Relaxed structures from a DFT study of a vacancy of Ga in GaAs (F-43m)

They can include metastable forms and reference structures, such as a clean host or a free molecule. Learned potentials proposed many of the starting structures, and made any amorphous part.

A periodic cell (As128Ga127, charge -2, net moment 1 μB), relaxed in r2SCAN:
255
Lattice="-11.3357 11.3357 11.3357 11.3357 -11.3357 11.3357 11.3357 11.3357 -11.3357" pbc="T T T"
Ga 11.324 8.546 -8.546
As 12.742 7.104 -7.103
As 9.9 9.938 -7.105
Ga 11.336 5.678 -5.678
Ga 8.51 8.517 -5.684
As 7.085 4.254 -4.254
As 12.754 4.255 -4.255
As 4.251 7.087 -4.253
As 9.917 7.09 -4.256
As 7.084 9.921 -4.255
As 4.248 12.754 -4.249
Ga 5.655 2.841 -2.84
Ga 11.336 2.835 -2.835
Ga 17.036 2.809 -2.808
Ga 8.502 5.671 -2.839
Ga 14.177 5.662 -2.83
Ga 5.669 8.504 -2.839
Ga 11.339 8.502 -2.838
Ga 2.832 11.337 -2.833
Ga 8.503 11.34 -2.842
Ga 5.663 14.175 -2.832
As 7.072 1.417 -1.417
As 12.756 1.418 -1.417
As 18.466 1.403 -1.402
As 4.245 4.249 -1.414
As 15.598 4.243 -1.416
As 9.917 4.251 -1.417
As 1.414 7.073 -1.415
As 7.085 7.087 -1.418
As 12.754 7.083 -1.416
As 4.249 9.917 -1.416
As 9.919 9.92 -1.419
As 1.414 12.755 -1.415
As 7.083 12.753 -1.417
As 4.244 15.592 -1.417
As 1.288 1.243 -1.243
Ga 2.764 2.778 -0.092
Ga 5.639 -0.001 0.001
Ga 11.335 0 0
Ga 17.036 -0.003 0.003
Ga 8.492 2.831 -0.004
Ga 14.178 2.832 0.005
Ga 0.002 5.634 0.003
Ga 5.66 5.663 -0.009
Ga 11.335 5.667 0.002
Ga 2.829 8.492 -0.004
Ga 8.501 8.503 -0.001
Ga -0.001 11.335 0
Ga 5.668 11.334 0.001
Ga 2.833 14.174 0.005
Ga 0 17.031 0.001
As -1.245 1.244 1.289
As 1.359 -1.36 1.36
As 7.077 -1.415 1.415
As 12.755 -1.417 1.417
As 18.457 -1.412 1.412
As 4.229 1.435 1.398
As 9.915 1.415 1.416
As 15.597 1.416 1.415
As 1.41 4.213 1.412
As 7.079 4.25 1.415
As 12.754 4.251 1.419
As -1.417 7.073 1.415
As 4.244 7.077 1.417
As 9.918 7.086 1.419
As 1.416 9.915 1.417
As 7.084 9.918 1.42
As -1.417 12.755 1.416
As 4.252 12.752 1.421
As 1.413 15.593 1.415
Ga 5.655 -2.83 2.831
Ga 11.339 -2.837 2.837
Ga 17.028 -2.811 2.812
Ga 2.789 0.011 2.791
Ga 8.496 -0.004 2.834
Ga 14.178 0.005 2.831
Ga 19.892 0.093 2.766
Ga -0.095 2.778 2.766
Ga 5.65 2.824 2.819
Ga 11.333 2.833 2.834
Ga 17.012 2.84 2.838
Ga 2.81 5.642 2.812
Ga 8.495 5.665 2.832
Ga 14.165 5.674 2.842
Ga -0.006 8.492 2.831
Ga 5.661 8.494 2.831
Ga 11.33 8.505 2.844
Ga -2.834 11.337 2.834
Ga 2.835 11.331 2.837
Ga 8.503 11.331 2.844
Ga 0.003 14.174 2.834
Ga 5.672 14.167 2.843
Ga 2.829 17.015 2.831
As 18.423 -4.244 4.244
As 4.231 -1.408 4.232
As 15.593 -1.416 4.246
As 1.396 1.435 4.23
As 7.078 1.417 4.246
As 18.421 1.414 4.247
As -1.416 4.249 4.247
As 4.243 4.247 4.244
As 9.916 4.249 4.249
As 1.415 7.077 4.246
As 7.081 7.083 4.25
As -4.251 12.754 4.249
As -1.418 15.592 4.246
As 7.08 -4.251 4.252
As 12.752 -4.256 4.257
As 9.918 -1.42 4.254
As 12.753 1.417 4.251
As 15.583 4.254 4.253
As -4.255 7.087 4.253
As 12.75 7.091 4.259
As -1.418 9.917 4.251
As 4.255 9.918 4.257
As 9.919 9.921 4.263
As 1.419 12.752 4.253
As 7.091 12.752 4.264
As 4.25 15.59 4.252
Ga 0 -0.001 5.641
Ga 5.675 -5.677 5.677
Ga 11.345 -5.685 5.685
Ga 17.008 -5.66 5.66
Ga 2.829 -2.83 5.657
Ga 8.503 -2.843 5.674
Ga 14.176 -2.831 5.662
Ga 5.656 -0.001 5.658
Ga 11.336 0 5.669
Ga 17.007 0.01 5.661
Ga -2.842 2.841 5.657
Ga 2.817 2.824 5.651
Ga 8.495 2.832 5.665
Ga 14.166 2.839 5.671
Ga -0.011 5.663 5.661
Ga 5.659 5.662 5.66
Ga 11.325 5.675 5.673
Ga -2.84 8.504 5.671
Ga 2.829 8.494 5.662
Ga 8.495 8.498 5.678
Ga -0.001 11.334 5.669
Ga 5.683 11.325 5.685
Ga -2.833 14.175 5.665
Ga 2.841 14.167 5.674
As 7.094 -7.095 7.095
As 12.745 -7.108 7.108
As 4.25 -4.251 7.081
As 9.918 -4.264 7.093
As 1.413 -1.415 7.079
As 7.079 -1.42 7.081
As 12.752 -1.419 7.085
As -1.418 1.417 7.074
As 4.244 1.417 7.08
As 9.917 1.418 7.085
As 7.08 4.249 7.082
As -4.255 4.254 7.087
As 1.413 4.25 7.081
As 12.749 4.255 7.086
As -1.419 7.087 7.087
As 4.248 7.083 7.082
As 9.92 7.089 7.088
As -4.256 9.921 7.086
As 1.418 9.918 7.085
As 7.106 9.924 7.108
As -1.419 12.753 7.085
As 4.262 12.752 7.093
Ga 8.526 -5.702 8.527
Ga 14.172 -5.678 8.497
Ga 5.672 -2.843 8.505
Ga 11.339 -2.843 8.505
Ga 2.832 -0.004 8.498
Ga 8.499 -0.001 8.501
Ga -0.005 2.831 8.494
Ga 5.663 2.832 8.497
Ga 11.33 2.842 8.505
Ga -2.84 5.671 8.504
Ga 2.83 5.665 8.497
Ga 8.494 5.68 8.496
Ga 14.153 5.685 8.512
Ga -5.686 8.517 8.512
Ga -0.003 8.503 8.503
Ga 5.676 8.498 8.496
Ga -2.844 11.34 8.505
Ga 2.842 11.331 8.505
Ga 11.418 -8.591 8.592
Ga 11.241 8.571 8.558
Ga 8.589 11.251 8.591
As 9.932 -7.131 9.934
As 7.091 -4.264 9.92
As 4.252 -1.42 9.919
As 9.916 -1.421 9.918
As 1.414 1.415 9.917
As 7.083 1.418 9.919
As 4.248 4.249 9.918
As -1.419 4.251 9.918
As 9.917 4.262 9.919
As -4.257 7.09 9.919
As 1.417 7.086 9.919
As 7.086 7.089 9.922
As 12.732 7.106 9.901
As -7.107 9.938 9.901
As -1.421 9.92 9.921
As 4.261 9.921 9.92
As 10.091 10.047 10.093
Ga 8.556 8.571 11.243
Ga 5.683 -5.684 11.347
Ga 2.835 -2.837 11.341
Ga 8.503 -2.843 11.341
Ga -0.001 0 11.337
Ga 5.667 0 11.338
Ga -2.837 2.835 11.337
Ga 2.832 2.833 11.334
Ga 8.503 2.842 11.332
Ga -5.68 5.678 11.337
Ga 0 5.667 11.336
Ga 5.671 5.675 11.327
Ga -8.547 8.545 11.325
Ga -2.84 8.502 11.34
Ga 2.842 8.505 11.331
Ga 8.589 -8.591 11.421
As 7.106 -7.107 12.747
As -7.105 7.104 12.744
As 9.9 7.106 12.733
As 4.255 -4.256 12.754
As 1.416 -1.417 12.757
As 7.084 -1.419 12.754
As -1.419 1.418 12.758
As 4.249 1.417 12.754
As -4.256 4.255 12.756
As 1.417 4.251 12.756
As 7.084 4.255 12.751
As -1.418 7.083 12.756
As 4.257 7.091 12.752
Ga 8.495 -5.678 14.174
Ga 5.661 -2.831 14.178
Ga 2.829 0.005 14.179
Ga 0.003 2.831 14.179
Ga 5.669 2.839 14.168
Ga -2.832 5.662 14.179
Ga 2.84 5.674 14.167
Ga 8.51 5.685 14.155
As 4.244 -1.416 15.595
As 1.414 1.416 15.599
As -1.418 4.243 15.6
As 4.251 4.254 15.585
Ga 5.659 -5.66 17.01
Ga 2.81 -2.811 17.03
Ga 0.002 -0.003 17.038
Ga 5.66 0.009 17.009
Ga -2.81 2.809 17.038
Ga 2.837 2.84 17.014
As 4.243 -4.244 18.425
As 4.245 1.414 18.423
As 1.41 -1.412 18.458
As -1.404 1.402 18.468
Ga 2.764 0.093 19.894

A periodic cell (As128Ga127, charge -3), relaxed in r2SCAN:
255
Lattice="-11.3357 11.3357 11.3357 11.3357 -11.3357 11.3357 11.3357 11.3357 -11.3357" pbc="T T T"
Ga 11.425 8.578 -8.577
Ga 8.577 11.426 -8.577
As 7.094 7.095 -7.095
As 12.746 7.095 -7.095
As 9.926 9.927 -7.127
As 7.094 12.747 -7.095
Ga 5.679 5.68 -5.68
Ga 11.349 5.677 -5.677
Ga 8.527 8.527 -5.7
Ga 5.677 11.349 -5.677
As 7.087 4.255 -4.255
As 4.254 7.087 -4.255
As 9.92 7.091 -4.261
As 7.091 9.921 -4.261
As 12.755 4.25 -4.25
As 4.25 12.755 -4.25
Ga 5.655 2.84 -2.84
Ga 11.339 2.833 -2.833
Ga 17.035 2.809 -2.808
Ga 2.84 5.655 -2.84
Ga 8.506 5.675 -2.844
Ga 14.179 5.661 -2.829
Ga 5.674 8.507 -2.844
Ga 11.341 8.505 -2.845
Ga 2.833 11.34 -2.833
Ga 8.504 11.342 -2.845
Ga 5.661 14.18 -2.829
Ga 2.808 17.036 -2.808
As 7.07 1.416 -1.416
As 12.757 1.416 -1.415
As 18.462 1.41 -1.409
As 4.241 4.241 -1.411
As 15.597 4.245 -1.415
As 9.917 4.251 -1.418
As 1.415 7.071 -1.416
As 7.085 7.086 -1.419
As 12.754 7.085 -1.418
As 4.251 9.917 -1.418
As 9.92 9.92 -1.422
As 1.415 12.758 -1.415
As 7.084 12.754 -1.418
As 4.244 15.597 -1.415
As 1.409 18.463 -1.409
As 1.26 1.261 -1.26
Ga 2.758 2.759 -0.09
Ga 5.627 0 0
Ga 11.335 0 0
Ga 17.044 0 0
Ga 8.49 2.831 -0.006
Ga 14.18 2.831 0.006
Ga 0 5.628 0
Ga 5.658 5.659 -0.013
Ga 11.335 5.668 0
Ga 2.831 8.491 -0.006
Ga 8.502 8.503 -0.004
Ga 0 11.336 0
Ga 5.668 11.336 0
Ga 2.831 14.181 0.006
Ga 0 17.044 0
As 1.26 -1.26 1.261
As -1.261 1.261 1.261
As 7.07 -1.415 1.416
As 12.757 -1.415 1.416
As 18.462 -1.409 1.409
As 4.208 1.41 1.409
As 9.914 1.416 1.416
As 15.6 1.416 1.416
As 1.409 4.209 1.409
As 7.074 4.245 1.415
As 12.754 4.251 1.419
As -1.416 7.071 1.416
As 4.244 7.075 1.415
As 9.917 7.085 1.419
As 1.415 9.914 1.416
As 7.084 9.917 1.419
As -1.416 12.758 1.416
As 4.251 12.754 1.419
As 1.415 15.601 1.416
As -1.41 18.463 1.409
Ga 5.655 -2.84 2.84
Ga 11.339 -2.833 2.833
Ga 17.035 -2.808 2.809
Ga 2.758 -0.09 2.758
Ga 8.49 -0.006 2.831
Ga 14.18 0.006 2.831
Ga -0.09 2.759 2.758
Ga 5.635 2.809 2.809
Ga 11.331 2.833 2.833
Ga 17.016 2.84 2.84
Ga 2.808 5.636 2.809
Ga -2.841 5.655 2.84
Ga 8.492 5.661 2.829
Ga 14.165 5.675 2.844
Ga -0.006 8.491 2.831
Ga 5.661 8.492 2.829
Ga 11.329 8.505 2.845
Ga -2.833 11.34 2.833
Ga 2.833 11.332 2.833
Ga 8.504 11.33 2.845
Ga 0.006 14.181 2.831
Ga 5.674 14.165 2.844
Ga -2.809 17.036 2.809
Ga 2.84 17.016 2.84
As 4.241 -1.411 4.241
As 15.597 -1.415 4.245
As 1.409 1.41 4.209
As 7.074 1.415 4.245
As -1.411 4.241 4.241
As 4.241 4.241 4.241
As 1.415 7.075 4.245
As 7.081 7.081 4.249
As -1.415 15.597 4.245
As 7.087 -4.254 4.255
As 12.755 -4.25 4.25
As 9.917 -1.418 4.251
As 12.754 1.419 4.251
As 9.916 4.25 4.25
As 15.584 4.255 4.255
As -4.255 7.087 4.255
As 12.75 7.091 4.261
As -1.419 9.917 4.251
As 4.25 9.916 4.25
As 9.92 9.92 4.265
As -4.25 12.755 4.25
As 1.418 12.754 4.251
As 7.091 12.751 4.261
As 4.254 15.585 4.255
Ga 0 0 5.627
Ga 2.808 2.809 5.636
Ga 5.679 -5.679 5.68
Ga 11.349 -5.677 5.677
Ga 2.84 -2.84 5.655
Ga 8.506 -2.843 5.675
Ga 14.179 -2.829 5.661
Ga 5.658 -0.013 5.659
Ga 11.335 0 5.668
Ga -2.841 2.84 5.655
Ga 8.492 2.83 5.661
Ga 14.165 2.844 5.675
Ga -5.68 5.68 5.68
Ga -0.014 5.659 5.659
Ga 5.656 5.656 5.656
Ga 11.322 5.677 5.677
Ga -2.844 8.507 5.675
Ga 2.829 8.492 5.661
Ga 8.495 8.496 5.681
Ga -5.677 11.349 5.677
Ga 0 11.336 5.668
Ga 5.677 11.323 5.677
Ga -2.83 14.18 5.661
Ga 2.843 14.165 5.675
As 7.094 -7.095 7.095
As 12.746 -7.094 7.095
As 4.254 -4.254 7.087
As 9.92 -4.261 7.091
As 1.415 -1.415 7.071
As 7.085 -1.419 7.086
As 12.754 -1.418 7.085
As -1.416 1.416 7.071
As 4.244 1.415 7.075
As 9.917 1.419 7.085
As 1.415 4.245 7.075
As 7.081 4.249 7.081
As -4.255 4.255 7.087
As 12.75 4.261 7.091
As -7.095 7.095 7.095
As -1.42 7.086 7.086
As 4.249 7.081 7.081
As 9.924 7.095 7.095
As -4.262 9.921 7.091
As 1.418 9.917 7.085
As 7.094 9.925 7.095
As -7.095 12.747 7.095
As -1.419 12.754 7.085
As 4.261 12.751 7.091
Ga 8.527 -5.7 8.527
Ga 5.674 -2.843 8.506
Ga 11.341 -2.845 8.505
Ga 2.831 -0.006 8.491
Ga 8.502 -0.004 8.503
Ga -0.006 2.831 8.491
Ga 5.661 2.83 8.492
Ga 11.329 2.845 8.505
Ga -2.844 5.675 8.506
Ga 2.829 5.661 8.492
Ga 8.495 5.681 8.496
Ga -5.7 8.527 8.527
Ga -0.004 8.503 8.503
Ga 5.68 8.496 8.496
Ga -2.845 11.342 8.505
Ga 2.845 11.33 8.505
Ga 11.425 -8.577 8.577
Ga 11.245 8.578 8.577
Ga 8.577 11.246 8.577
Ga -8.578 11.426 8.577
As 9.926 -7.127 9.926
As 7.091 -4.261 9.921
As 4.251 -1.418 9.917
As 9.92 -1.421 9.92
As 1.415 1.416 9.914
As 7.084 1.419 9.917
As -1.419 4.251 9.917
As 4.25 4.25 9.916
As 9.92 4.265 9.92
As -4.262 7.091 9.921
As 1.418 7.085 9.917
As 7.094 7.095 9.925
As -7.127 9.927 9.926
As -1.422 9.92 9.92
As 4.265 9.92 9.92
As 10.075 10.075 10.075
Ga 8.577 8.578 11.246
Ga 5.677 -5.677 11.349
Ga 2.833 -2.833 11.34
Ga 8.504 -2.845 11.342
Ga 0 0 11.336
Ga 5.668 0 11.336
Ga -2.833 2.833 11.34
Ga 2.833 2.833 11.332
Ga 8.504 2.845 11.33
Ga -5.677 5.677 11.349
Ga 0 5.668 11.336
Ga 5.677 5.677 11.323
Ga -2.845 8.505 11.342
Ga 2.845 8.505 11.33
Ga 8.577 -8.577 11.426
Ga -8.578 8.578 11.426
As 7.094 -7.094 12.747
As -7.095 7.095 12.747
As 4.25 -4.25 12.755
As 1.415 -1.415 12.757
As 7.084 -1.418 12.754
As -1.416 1.416 12.757
As 4.251 1.419 12.754
As -4.25 4.25 12.755
As 1.418 4.251 12.754
As 7.091 4.261 12.751
As -1.419 7.085 12.754
As 4.261 7.091 12.751
Ga 5.661 -2.829 14.179
Ga 2.831 0.006 14.181
Ga 0.006 2.831 14.181
Ga 5.674 2.844 14.165
Ga -2.83 5.661 14.179
Ga 2.843 5.675 14.165
As 4.244 -1.415 15.597
As 1.415 1.416 15.601
As -1.415 4.245 15.597
As 4.254 4.255 15.585
Ga 2.808 -2.808 17.036
Ga 0 0 17.044
Ga -2.809 2.809 17.036
Ga 2.84 2.84 17.016
As 1.409 -1.409 18.463
As -1.41 1.41 18.463
